Relaxed surfaces of AlZn11Pt4 (I4/mmm)

Miller indices refer to the conventional cell with roughly a = 7.7 Å, c = 7.7 Å. A slab's termination, or an adsorbate's site, needn't be the most stable one. Unless it was free, the lattice is the bulk crystal's, which may come from another functional.

A (111) slab with C added as an adsorbate (4 Al, 1 C, 16 Pt and 44 Zn atoms), relaxed in RPBE with the first 32 atoms held:
65
Lattice="10.9967 0 0 5.4983 9.6444 0 0 0 21.1427" pbc="T T F"
Zn 4.156 0.759 5.665
Zn 6.841 0.759 5.665
Zn 1.336 0.851 5.681
Zn 9.661 0.851 5.681
Zn 10.997 3.164 5.663
Zn 9.559 5.62 5.699
Zn 12.435 5.62 5.699
Zn 4.11 5.676 5.664
Zn 6.887 5.676 5.664
Zn 8.241 7.983 5.722
Zn 13.752 7.983 5.722
Al 5.498 3.079 5.936
Pt 2.875 3.248 5.933
Pt 8.122 3.248 5.933
Pt 5.498 8.03 5.947
Pt 10.997 7.972 5.996
Zn 2.734 1.683 8.035
Zn 8.263 1.683 8.035
Zn 9.635 4.012 8.017
Zn 12.358 4.012 8.017
Al 10.997 6.533 8.05
Zn 6.868 8.843 8.037
Zn 15.126 8.843 8.037
Zn 4.071 4.153 8.134
Zn 6.926 4.153 8.134
Zn 5.498 6.476 8.08
Zn 9.641 8.972 8.117
Zn 12.352 8.972 8.117
Pt 5.498 1.755 8.384
Pt 8.404 6.493 8.477
Pt 13.59 6.493 8.477
Pt 10.997 1.615 8.553
Pt 11.02 5.021 10.087
Pt 2.615 0.144 10.194
Pt 8.416 0.131 10.165
Pt 5.509 4.903 10.278
Zn 6.97 2.476 10.474
Zn 6.864 7.313 10.515
Zn 15.167 7.329 10.482
Zn 5.498 0.14 10.554
Al 11.014 0.075 10.552
Zn 9.656 2.621 10.582
Zn 12.381 2.626 10.561
Zn 8.272 4.938 10.611
Zn 13.761 4.959 10.606
Zn 9.653 7.434 10.587
Zn 12.385 7.443 10.577
Zn 4.133 2.471 10.663
Pt 8.262 3.317 12.71
Al 5.794 3.69 12.672
Pt 11.066 8.17 12.697
Pt 5.477 8.374 12.665
Pt 2.422 3.548 12.78
Zn 4.22 5.921 12.846
Zn 6.977 0.919 12.905
Zn 1.442 0.982 12.871
C 4.17 2.613 12.886
Zn 13.771 8.244 12.938
Zn 8.224 8.251 12.902
Zn 9.617 1.001 12.993
Zn 9.554 5.839 13.008
Zn 12.229 5.846 13.003
Zn 10.85 3.528 13.087
Zn 6.854 6.009 13.079
Zn 4.226 0.657 13.178

A (111) slab with C added as an adsorbate (4 Al, 1 C, 16 Pt and 44 Zn atoms), relaxed in RPBE with the first 32 atoms held:
65
Lattice="10.9967 0 0 5.4983 9.6444 0 0 0 21.1427" pbc="T T F"
Zn 4.156 0.759 5.665
Zn 6.841 0.759 5.665
Zn 1.336 0.851 5.681
Zn 9.661 0.851 5.681
Zn 10.997 3.164 5.663
Zn 9.559 5.62 5.699
Zn 12.435 5.62 5.699
Zn 4.11 5.676 5.664
Zn 6.887 5.676 5.664
Zn 8.241 7.983 5.722
Zn 13.752 7.983 5.722
Al 5.498 3.079 5.936
Pt 2.875 3.248 5.933
Pt 8.122 3.248 5.933
Pt 5.498 8.03 5.947
Pt 10.997 7.972 5.996
Zn 2.734 1.683 8.035
Zn 8.263 1.683 8.035
Zn 9.635 4.012 8.017
Zn 12.358 4.012 8.017
Al 10.997 6.533 8.05
Zn 6.868 8.843 8.037
Zn 15.126 8.843 8.037
Zn 4.071 4.153 8.134
Zn 6.926 4.153 8.134
Zn 5.498 6.476 8.08
Zn 9.641 8.972 8.117
Zn 12.352 8.972 8.117
Pt 5.498 1.755 8.384
Pt 8.404 6.493 8.477
Pt 13.59 6.493 8.477
Pt 10.997 1.615 8.553
Pt 10.999 5.03 10.112
Pt 8.41 0.069 10.199
Pt 2.579 0.162 10.187
Pt 5.486 4.855 10.259
Zn 5.474 0.161 10.546
Zn 4.042 2.494 10.494
Zn 6.952 2.485 10.5
Zn 4.166 7.233 10.461
Zn 6.856 7.315 10.462
Al 11.012 0.162 10.63
Zn 12.347 2.634 10.626
Zn 9.615 2.716 10.563
Zn 13.701 4.946 10.603
Zn 8.248 4.976 10.588
Zn 12.293 7.429 10.568
Zn 9.606 7.468 10.601
C 14.99 9.407 12.119
Pt 5.584 8.12 12.597
Pt 2.921 3.433 12.741
Al 5.468 3.62 12.695
Pt 7.995 3.562 12.737
Pt 10.898 8.307 12.723
Zn 11.104 3.591 12.947
Zn 8.219 8.319 12.942
Zn 13.499 8.269 12.915
Zn 4.084 0.984 13.028
Zn 1.489 1.108 12.966
Zn 6.783 1.063 12.984
Zn 9.655 5.811 12.966
Zn 4.095 5.895 13.004
Zn 12.305 5.863 12.983
Zn 9.501 1.532 13.081
Zn 6.884 5.914 13.108

A (111) slab with C added as an adsorbate (4 Al, 1 C, 16 Pt and 44 Zn atoms), relaxed in RPBE with the first 32 atoms held:
65
Lattice="10.9967 0 0 5.4983 9.6444 0 0 0 21.1427" pbc="T T F"
Zn 4.156 0.759 5.665
Zn 6.841 0.759 5.665
Zn 1.336 0.851 5.681
Zn 9.661 0.851 5.681
Zn 10.997 3.164 5.663
Zn 9.559 5.62 5.699
Zn 12.435 5.62 5.699
Zn 4.11 5.676 5.664
Zn 6.887 5.676 5.664
Zn 8.241 7.983 5.722
Zn 13.752 7.983 5.722
Al 5.498 3.079 5.936
Pt 2.875 3.248 5.933
Pt 8.122 3.248 5.933
Pt 5.498 8.03 5.947
Pt 10.997 7.972 5.996
Zn 2.734 1.683 8.035
Zn 8.263 1.683 8.035
Zn 9.635 4.012 8.017
Zn 12.358 4.012 8.017
Al 10.997 6.533 8.05
Zn 6.868 8.843 8.037
Zn 15.126 8.843 8.037
Zn 4.071 4.153 8.134
Zn 6.926 4.153 8.134
Zn 5.498 6.476 8.08
Zn 9.641 8.972 8.117
Zn 12.352 8.972 8.117
Pt 5.498 1.755 8.384
Pt 8.404 6.493 8.477
Pt 13.59 6.493 8.477
Pt 10.997 1.615 8.553
Pt 10.997 5.034 10.106
Pt 2.591 0.124 10.171
Pt 8.406 0.124 10.171
Pt 5.498 4.923 10.278
Zn 5.498 0.149 10.547
Zn 4.045 2.479 10.48
Zn 6.951 2.479 10.48
Zn 6.851 7.356 10.515
Zn 15.142 7.356 10.515
Zn 9.614 2.646 10.639
Zn 12.38 2.646 10.639
Zn 8.274 4.949 10.594
Zn 13.72 4.949 10.594
Zn 9.64 7.452 10.592
Zn 12.354 7.452 10.592
Al 10.997 0.254 10.785
C 10.997 1.796 12.2
Pt 3.01 3.459 12.719
Pt 7.987 3.459 12.719
Al 5.498 3.602 12.662
Pt 5.498 8.124 12.659
Pt 10.997 8.25 12.71
Zn 8.289 8.291 12.945
Zn 13.704 8.291 12.945
Zn 4.184 0.961 13.034
Zn 6.813 0.961 13.034
Zn 10.997 3.681 12.973
Zn 9.658 5.878 13.006
Zn 12.335 5.878 13.006
Zn 1.662 0.976 13.053
Zn 9.335 0.976 13.053
Zn 4.115 5.899 13.061
Zn 6.882 5.899 13.061

A (111) slab (4 Al, 16 Pt and 44 Zn atoms), relaxed in RPBE with the first 32 atoms held:
64
Lattice="10.9967 0 0 5.4983 9.6444 0 0 0 21.1427" pbc="T T F"
Zn 4.156 0.759 5.665
Zn 6.841 0.759 5.665
Zn 1.336 0.851 5.681
Zn 9.661 0.851 5.681
Zn 10.997 3.164 5.663
Zn 9.559 5.62 5.699
Zn 12.435 5.62 5.699
Zn 4.11 5.676 5.664
Zn 6.887 5.676 5.664
Zn 8.241 7.983 5.722
Zn 13.752 7.983 5.722
Al 5.498 3.079 5.936
Pt 2.875 3.248 5.933
Pt 8.122 3.248 5.933
Pt 5.498 8.03 5.947
Pt 10.997 7.972 5.996
Zn 2.734 1.683 8.035
Zn 8.263 1.683 8.035
Zn 9.635 4.012 8.017
Zn 12.358 4.012 8.017
Al 10.997 6.533 8.05
Zn 6.868 8.843 8.037
Zn 15.126 8.843 8.037
Zn 4.071 4.153 8.134
Zn 6.926 4.153 8.134
Zn 5.498 6.476 8.08
Zn 9.641 8.972 8.117
Zn 12.352 8.972 8.117
Pt 5.498 1.755 8.384
Pt 8.404 6.493 8.477
Pt 13.59 6.493 8.477
Pt 10.997 1.615 8.553
Pt 10.993 5.016 10.104
Pt 2.591 0.149 10.18
Pt 8.402 0.14 10.181
Pt 5.498 4.872 10.273
Zn 5.496 0.146 10.543
Zn 4.059 2.491 10.492
Zn 6.94 2.49 10.494
Zn 6.848 7.306 10.516
Zn 15.148 7.305 10.514
Al 10.995 0.077 10.575
Zn 9.627 2.626 10.61
Zn 12.363 2.633 10.611
Zn 8.265 4.943 10.598
Zn 13.727 4.946 10.599
Zn 9.637 7.446 10.593
Zn 12.355 7.442 10.594
Pt 2.888 3.396 12.715
Pt 8.125 3.393 12.72
Al 5.504 3.566 12.7
Pt 5.501 8.307 12.652
Pt 10.998 8.257 12.703
Zn 1.435 1.019 12.947
Zn 9.569 1.016 12.947
Zn 8.255 8.299 12.925
Zn 13.739 8.292 12.929
Zn 4.113 0.967 12.986
Zn 6.889 0.966 12.985
Zn 10.998 3.479 12.979
Zn 9.661 5.794 12.975
Zn 12.336 5.787 12.978
Zn 4.156 5.888 13.019
Zn 6.848 5.885 13.017

A (111) slab with O added as an adsorbate (4 Al, 1 O, 16 Pt and 44 Zn atoms), relaxed in RPBE with the first 32 atoms held:
65
Lattice="10.9967 0 0 5.4983 9.6444 0 0 0 21.1427" pbc="T T F"
Zn 4.156 0.759 5.665
Zn 6.841 0.759 5.665
Zn 1.336 0.851 5.681
Zn 9.661 0.851 5.681
Zn 10.997 3.164 5.663
Zn 9.559 5.62 5.699
Zn 12.435 5.62 5.699
Zn 4.11 5.676 5.664
Zn 6.887 5.676 5.664
Zn 8.241 7.983 5.722
Zn 13.752 7.983 5.722
Al 5.498 3.079 5.936
Pt 2.875 3.248 5.933
Pt 8.122 3.248 5.933
Pt 5.498 8.03 5.947
Pt 10.997 7.972 5.996
Zn 2.734 1.683 8.035
Zn 8.263 1.683 8.035
Zn 9.635 4.012 8.017
Zn 12.358 4.012 8.017
Al 10.997 6.533 8.05
Zn 6.868 8.843 8.037
Zn 15.126 8.843 8.037
Zn 4.071 4.153 8.134
Zn 6.926 4.153 8.134
Zn 5.498 6.476 8.08
Zn 9.641 8.972 8.117
Zn 12.352 8.972 8.117
Pt 5.498 1.755 8.384
Pt 8.404 6.493 8.477
Pt 13.59 6.493 8.477
Pt 10.997 1.615 8.553
Pt 10.992 5.032 10.111
Pt 2.59 0.14 10.192
Pt 8.409 0.141 10.192
Pt 5.493 4.828 10.356
Al 10.998 0.071 10.527
Zn 5.501 0.161 10.532
Zn 4.06 2.482 10.501
Zn 6.944 2.487 10.5
Zn 12.356 2.63 10.55
Zn 4.168 7.299 10.527
Zn 6.835 7.293 10.537
Zn 9.642 2.629 10.553
Zn 8.258 4.964 10.614
Zn 13.726 4.965 10.613
Zn 9.641 7.46 10.577
Zn 12.36 7.458 10.579
Pt 2.768 3.324 12.646
Pt 5.507 8.413 12.629
Pt 8.245 3.332 12.652
Pt 11.003 8.291 12.686
Al 5.514 3.583 12.753
Zn 8.277 8.345 12.9
Zn 13.733 8.349 12.892
Zn 1.428 1.028 12.999
Zn 4.126 0.995 12.988
Zn 6.891 0.998 12.983
Zn 9.586 1.032 13.002
Zn 11.011 3.498 13.005
Zn 9.703 5.817 12.953
Zn 12.318 5.825 12.971
Zn 4.004 6.012 13.059
Zn 7.028 6.008 13.112
O 5.503 4.979 13.867

A (111) slab with O added as an adsorbate (4 Al, 1 O, 16 Pt and 44 Zn atoms), relaxed in RPBE with the first 32 atoms held:
65
Lattice="10.9967 0 0 5.4983 9.6444 0 0 0 21.1427" pbc="T T F"
Zn 4.156 0.759 5.665
Zn 6.841 0.759 5.665
Zn 1.336 0.851 5.681
Zn 9.661 0.851 5.681
Zn 10.997 3.164 5.663
Zn 9.559 5.62 5.699
Zn 12.435 5.62 5.699
Zn 4.11 5.676 5.664
Zn 6.887 5.676 5.664
Zn 8.241 7.983 5.722
Zn 13.752 7.983 5.722
Al 5.498 3.079 5.936
Pt 2.875 3.248 5.933
Pt 8.122 3.248 5.933
Pt 5.498 8.03 5.947
Pt 10.997 7.972 5.996
Zn 2.734 1.683 8.035
Zn 8.263 1.683 8.035
Zn 9.635 4.012 8.017
Zn 12.358 4.012 8.017
Al 10.997 6.533 8.05
Zn 6.868 8.843 8.037
Zn 15.126 8.843 8.037
Zn 4.071 4.153 8.134
Zn 6.926 4.153 8.134
Zn 5.498 6.476 8.08
Zn 9.641 8.972 8.117
Zn 12.352 8.972 8.117
Pt 5.498 1.755 8.384
Pt 8.404 6.493 8.477
Pt 13.59 6.493 8.477
Pt 10.997 1.615 8.553
Pt 10.994 5.023 10.133
Pt 2.59 0.128 10.17
Pt 8.405 0.129 10.168
Pt 5.493 4.792 10.334
Zn 6.946 2.459 10.549
Zn 13.725 4.95 10.55
Zn 4.155 7.286 10.518
Zn 6.835 7.283 10.517
Al 10.997 0.067 10.57
Zn 5.506 0.158 10.588
Zn 4.05 2.454 10.552
Zn 9.629 2.604 10.582
Zn 12.364 2.604 10.583
Zn 8.262 4.95 10.551
Zn 9.625 7.46 10.584
Zn 12.367 7.455 10.586
Pt 5.495 8.297 12.639
Pt 2.722 3.501 12.658
Pt 8.276 3.499 12.659
Pt 10.997 8.197 12.685
Zn 1.419 1.011 12.948
Al 5.497 3.586 12.864
Zn 8.236 8.304 12.927
Zn 13.752 8.301 12.936
Zn 9.593 1.013 12.951
Zn 10.997 3.508 12.99
Zn 9.652 5.84 13
Zn 12.345 5.838 13.009
Zn 4.144 5.908 13.037
Zn 6.848 5.901 13.036
Zn 3.984 0.9 13.309
Zn 7.028 0.911 13.301
O 5.5 2.059 13.792
